Relaxed point defects in Ta2CaO6 (P42/mnm)

Each is one defect in a periodic cell, named by the atoms that it adds and removes. Nearby atoms may have rearranged, and its site needn't be the most stable one. Unless it was free, the lattice is the bulk crystal's, which may come from another functional.

One interstitial He atom (Ca8HeO48Ta16), relaxed in r2SCAN with the lattice free:
73
Lattice="9.6661 -0.006 -0.0001 -0.006 9.7996 0.0002 14.4901 14.6906 9.5577" pbc="T T T"
Ca 9.624 0.086 0.02
O 6.388 1.572 0.019
O 1.371 1.877 0.021
O 3.346 3.263 0.019
O 8.093 3.28 0.02
Ca 9.684 4.832 0.02
Ca 4.799 4.971 0.02
O 1.471 6.547 0.02
O 6.39 6.524 0.02
O 3.446 7.933 0.021
O 8.095 8.232 0.019
Ca 4.86 9.718 0.02
He 2.406 9.805 0.017
Ta 12.066 7.318 1.621
Ta 7.26 7.351 1.619
Ta 7.219 12.252 1.619
Ta 12.079 12.279 1.621
O 5.858 3.873 1.831
O 8.626 5.931 1.831
O 10.715 8.782 1.806
O 3.762 10.822 1.805
O 10.739 3.926 1.902
O 3.744 5.879 1.902
O 5.884 8.78 1.882
O 8.594 10.824 1.882
O 6.201 6.315 2.947
O 13.107 8.375 2.938
O 11.037 11.223 2.938
O 8.277 13.288 2.947
O 11.018 6.348 2.999
O 8.308 8.359 2.978
O 6.17 11.245 2.978
O 13.126 13.25 3
Ta 9.674 9.784 3.188
Ta 14.472 9.812 3.188
Ta 9.642 14.719 3.209
Ta 14.497 14.677 3.209
O 10.553 8.964 4.786
O 15.329 8.96 4.786
O 8.814 10.638 4.787
O 13.59 10.634 4.786
Ca 12.032 12.245 4.802
Ca 7.275 12.256 4.796
O 10.493 13.863 4.811
O 15.384 13.861 4.811
O 8.754 15.536 4.811
O 13.644 15.535 4.811
Ca 16.862 17.141 4.796
Ca 12.105 17.153 4.802
Ta 14.504 14.687 6.41
Ta 19.298 14.705 6.41
Ta 14.467 19.61 6.389
Ta 19.329 19.582 6.389
O 11.031 11.212 6.65
O 15.847 11.245 6.599
O 13.138 13.257 6.62
O 10.999 16.141 6.62
O 17.956 18.147 6.599
O 13.106 18.185 6.65
O 17.936 13.272 6.66
O 15.868 16.12 6.66
O 20.38 13.67 7.715
O 13.424 15.722 7.715
O 15.563 18.622 7.696
O 18.235 20.57 7.696
O 15.544 13.679 7.792
O 18.259 15.713 7.792
O 20.348 18.564 7.766
O 13.449 20.627 7.766
Ta 21.708 17.139 7.98
Ta 16.914 17.18 7.976
Ta 16.882 22.012 7.976
Ta 21.754 22.046 7.98
